Relaxed structures from a DFT study of a free-standing (11-20) film of 6 cation layers cut from α (corundum, R-3c) Al2O3; indexed on a 4.8 × 4.8 × 13.0 Å cell, with 2 HCl taken up on each face per 36 Å² cell

They can include metastable forms, forms that only their symmetry keeps from distorting, and reference structures, such as a clean host or a free molecule. Many lattices were held, and may come from another functional. Learned potentials proposed many of the starting structures, and made any amorphous part.

A film (24 Al, 4 Cl, 4 H and 36 O atoms), relaxed in r2SCAN+rVV10:
68
Lattice="5.1177 0 0 0.7097 6.946 0 0 0 30.4" pbc="T T F"
Cl 2.328 2.514 7.011
Cl 5.62 5.295 7.23
H 2.98 4.994 7.514
H 4.347 2.751 7.655
O 3.126 5.244 8.435
O 4.667 2.805 8.579
O 0.755 0.691 8.664
Al 1.412 2.37 9.025
Al 1.676 5.959 9.197
Al 4.561 4.537 9.271
Al 4.319 1.049 9.473
O 1.216 4.123 9.874
O 4.96 6.247 9.999
O 2.754 1.719 10.124
O 5.271 1.782 10.829
O 3.756 4.143 10.901
O 2.4 6.263 10.903
Al 1.607 1.033 11.625
Al 1.944 4.496 11.571
Al 3.834 2.48 11.69
Al 4.174 5.903 11.654
O 2.059 2.807 12.348
O 3.386 0.674 12.363
O 5.642 5.196 12.539
O 3.087 5.201 13.089
O 0.844 0.67 13.287
O 4.61 2.805 13.316
Al 4.176 1.021 14.015
Al 1.287 2.443 14.011
Al 4.531 4.505 14.02
Al 1.648 5.908 14.001
O 1.205 4.145 14.74
O 4.969 6.265 14.73
O 2.73 1.737 14.926
O 5.29 1.731 15.473
O 3.761 4.149 15.669
O 2.408 6.269 15.659
Al 1.615 1.024 16.388
Al 3.844 2.447 16.385
Al 1.964 4.507 16.398
Al 4.199 5.909 16.379
O 3.41 0.663 17.083
O 2.058 2.798 17.113
O 5.643 5.213 17.31
O 3.089 5.218 17.86
O 4.634 2.794 18.037
O 0.844 0.661 18.052
Al 4.187 0.988 18.709
Al 4.557 4.511 18.745
Al 1.296 2.435 18.774
Al 1.669 5.918 18.828
O 1.212 4.151 19.496
O 4.975 6.271 19.499
O 2.749 1.686 19.57
O 5.267 1.749 20.276
O 3.77 4.168 20.4
O 2.397 6.291 20.525
Al 3.702 2.42 20.926
Al 4.17 5.877 21.128
Al 1.937 4.455 21.202
Al 1.492 1.099 21.375
O 2.149 2.778 21.736
O 3.355 0.664 21.821
O 5.604 5.169 21.964
H 3.676 0.717 22.744
H 0.628 5.412 22.888
Cl 3.111 5.119 23.17
Cl 0.576 0.954 23.389

A film (24 Al, 4 Cl, 4 H and 36 O atoms), relaxed in r2SCAN+rVV10:
68
Lattice="5.1177 0 0 0.7097 6.946 0 0 0 30.3" pbc="T T F"
Cl 3.156 1.043 7.016
Cl 0.574 5.157 7.113
H 4.576 2.796 7.509
H 3.312 5.598 7.451
O 3.106 5.217 8.317
O 0.76 0.726 8.545
O 4.685 2.858 8.473
Al 4.131 0.992 9.02
Al 1.682 5.994 9.106
Al 4.561 4.565 9.155
Al 1.23 2.323 9.272
O 1.232 4.135 9.814
O 4.973 6.262 9.844
O 2.768 1.739 10.045
O 0.191 1.775 10.7
O 3.777 4.15 10.787
O 2.42 6.274 10.805
Al 3.857 2.45 11.535
Al 1.981 4.506 11.495
Al 4.21 5.917 11.523
Al 1.624 1.012 11.569
O 3.411 0.67 12.257
O 2.08 2.805 12.253
O 0.54 5.206 12.433
O 3.097 5.208 12.98
O 0.857 0.669 13.198
O 4.624 2.802 13.192
Al 4.185 1.031 13.91
Al 1.298 2.454 13.909
Al 4.536 4.504 13.902
Al 1.654 5.907 13.905
O 1.212 4.151 14.635
O 4.977 6.27 14.624
O 2.739 1.742 14.822
O 0.182 1.739 15.368
O 3.769 4.153 15.559
O 2.416 6.272 15.557
Al 1.625 1.029 16.284
Al 3.853 2.452 16.279
Al 1.974 4.51 16.296
Al 4.21 5.912 16.271
O 3.419 0.667 16.978
O 2.067 2.802 17.008
O 0.534 5.216 17.205
O 3.097 5.221 17.755
O 0.852 0.665 17.947
O 4.643 2.798 17.932
Al 4.195 0.991 18.604
Al 4.565 4.515 18.641
Al 1.304 2.438 18.67
Al 1.678 5.922 18.723
O 1.221 4.155 19.391
O 4.983 6.275 19.394
O 2.758 1.69 19.465
O 5.275 1.753 20.171
O 3.78 4.171 20.297
O 2.406 6.295 20.42
Al 3.71 2.423 20.822
Al 4.178 5.88 21.024
Al 1.946 4.459 21.098
Al 1.5 1.102 21.27
O 2.156 2.781 21.631
O 3.363 0.667 21.716
O 5.614 5.174 21.861
H 3.682 0.72 22.64
H 0.643 5.427 22.78
Cl 3.12 5.122 23.065
Cl 0.585 0.955 23.284
